Relaxed structures: Ti3Ir2Ga3

One point defect at a time was put into Ti3Ir2Ga3: Ga-on-Ti antisite; Ti-on-Ga antisite; Ti-on-Ir antisite. The perfect cell has 24 atoms. Its lattice was held, and the atoms relaxed.

Ti3Ir2Ga3 (P-62m), relaxed in r2SCAN:
{"group": "P-62m", "cell": {"a": 7.004, "c": 2.962}, "sites": [["Ga", "3g", 0, 0.7672, 0.5], ["Ir", "2d", "1/3", "2/3", 0.5], ["Ti", "3f", 0, 0.4026, 0]]}

A neutral Ga-on-Ti antisite in Ti3Ir2Ga3 (P-62m), 24-atom cell, relaxed in r2SCAN:
{"group": "Amm2", "cell": {"a": 8.885, "b": 12.131, "c": 7.004}, "sites": [["Ga", "2a", 0, 0, 0.4078], ["Ga", "2b", 0.5, 0, 0.7649], ["Ga", "4c", 0.165, 0, 0.7794], ["Ga", "4e", 0.5, 0.1167, 0.1141], ["Ga", "8f", 0.1706, 0.1211, 0.1161], ["Ir", "4e", 0.5, 0.1649, 0.4975], ["Ir", "8f", 0.1649, 0.1649, 0.4999], ["Ti", "4c", 0.3281, 0, 0.3966], ["Ti", "4d", 0, 0.1976, 0.8045], ["Ti", "8f", 0.3341, 0.2025, 0.7948]]}

A neutral Ga-on-Ti antisite in Ti3Ir2Ga3 (P-62m), 24-atom cell, relaxed in PBEsol:
{"group": "Amm2", "cell": {"a": 8.811, "b": 12.08, "c": 6.975}, "sites": [["Ga", "2a", 0, 0, 0.5965], ["Ga", "2b", 0.5, 0, 0.2359], ["Ga", "4c", 0.1655, 0, 0.2225], ["Ga", "4e", 0.5, 0.1175, 0.885], ["Ga", "8f", 0.1701, 0.1219, 0.8834], ["Ir", "4e", 0.5, 0.1648, 0.5024], ["Ir", "8f", 0.1649, 0.1649, 0.4998], ["Ti", "4c", 0.3284, 0, 0.6055], ["Ti", "4d", 0, 0.1968, 0.1947], ["Ti", "8f", 0.3342, 0.2011, 0.2036]]}

A neutral Ti-on-Ga antisite in Ti3Ir2Ga3 (P-62m), 24-atom cell, relaxed in r2SCAN:
{"group": "Amm2", "cell": {"a": 8.885, "b": 12.131, "c": 7.004}, "sites": [["Ga", "4c", 0.1745, 0, 0.7677], ["Ga", "4e", 0.5, 0.1228, 0.1117], ["Ga", "8f", 0.1645, 0.1157, 0.1137], ["Ir", "4e", 0.5, 0.1603, 0.5045], ["Ir", "8f", 0.1661, 0.1657, 0.502], ["Ti", "2a", 0, 0, 0.403], ["Ti", "2b", 0.5, 0, 0.7828], ["Ti", "4c", 0.3323, 0, 0.3918], ["Ti", "4d", 0, 0.2017, 0.8025], ["Ti", "8f", 0.3315, 0.2054, 0.7988]]}

A neutral Ti-on-Ga antisite in Ti3Ir2Ga3 (P-62m), 24-atom cell, relaxed in PBEsol:
{"group": "Amm2", "cell": {"a": 8.811, "b": 12.08, "c": 6.975}, "sites": [["Ga", "4c", 0.1725, 0, 0.2338], ["Ga", "4e", 0.5, 0.1234, 0.8869], ["Ga", "8f", 0.1647, 0.1167, 0.8858], ["Ir", "4e", 0.5, 0.16, 0.4958], ["Ir", "8f", 0.1665, 0.1654, 0.4982], ["Ti", "2a", 0, 0, 0.601], ["Ti", "2b", 0.5, 0, 0.2165], ["Ti", "4c", 0.3324, 0, 0.6112], ["Ti", "4d", 0, 0.201, 0.1975], ["Ti", "8f", 0.3317, 0.2039, 0.199]]}

A neutral Ti-on-Ir antisite in Ti3Ir2Ga3 (P-62m), 24-atom cell, relaxed in r2SCAN:
{"group": "P-6", "cell": {"a": 7.004, "c": 8.885}, "sites": [["Ga", "3j", 0.4271, 0.3265, 0], ["Ga", "6l", 0.4317, 0.3326, 0.3353], ["Ir", "1c", "1/3", "2/3", 0], ["Ir", "2g", 0, 0, 0.3351], ["Ir", "2h", "1/3", "2/3", 0.3345], ["Ti", "1a", 0, 0, 0], ["Ti", "3k", 0.0634, 0.3315, 0.5], ["Ti", "6l", 0.0692, 0.3368, 0.1693]]}

A neutral Ti-on-Ir antisite in Ti3Ir2Ga3 (P-62m), 24-atom cell, relaxed in PBEsol:
{"group": "P-6", "cell": {"a": 6.975, "c": 8.811}, "sites": [["Ga", "3j", 0.4278, 0.328, 0], ["Ga", "6l", 0.4309, 0.3327, 0.3351], ["Ir", "1c", "1/3", "2/3", 0], ["Ir", "2g", 0, 0, 0.3355], ["Ir", "2h", "1/3", "2/3", 0.3339], ["Ti", "1a", 0, 0, 0], ["Ti", "3k", 0.0619, 0.3318, 0.5], ["Ti", "6l", 0.0673, 0.3354, 0.1696]]}
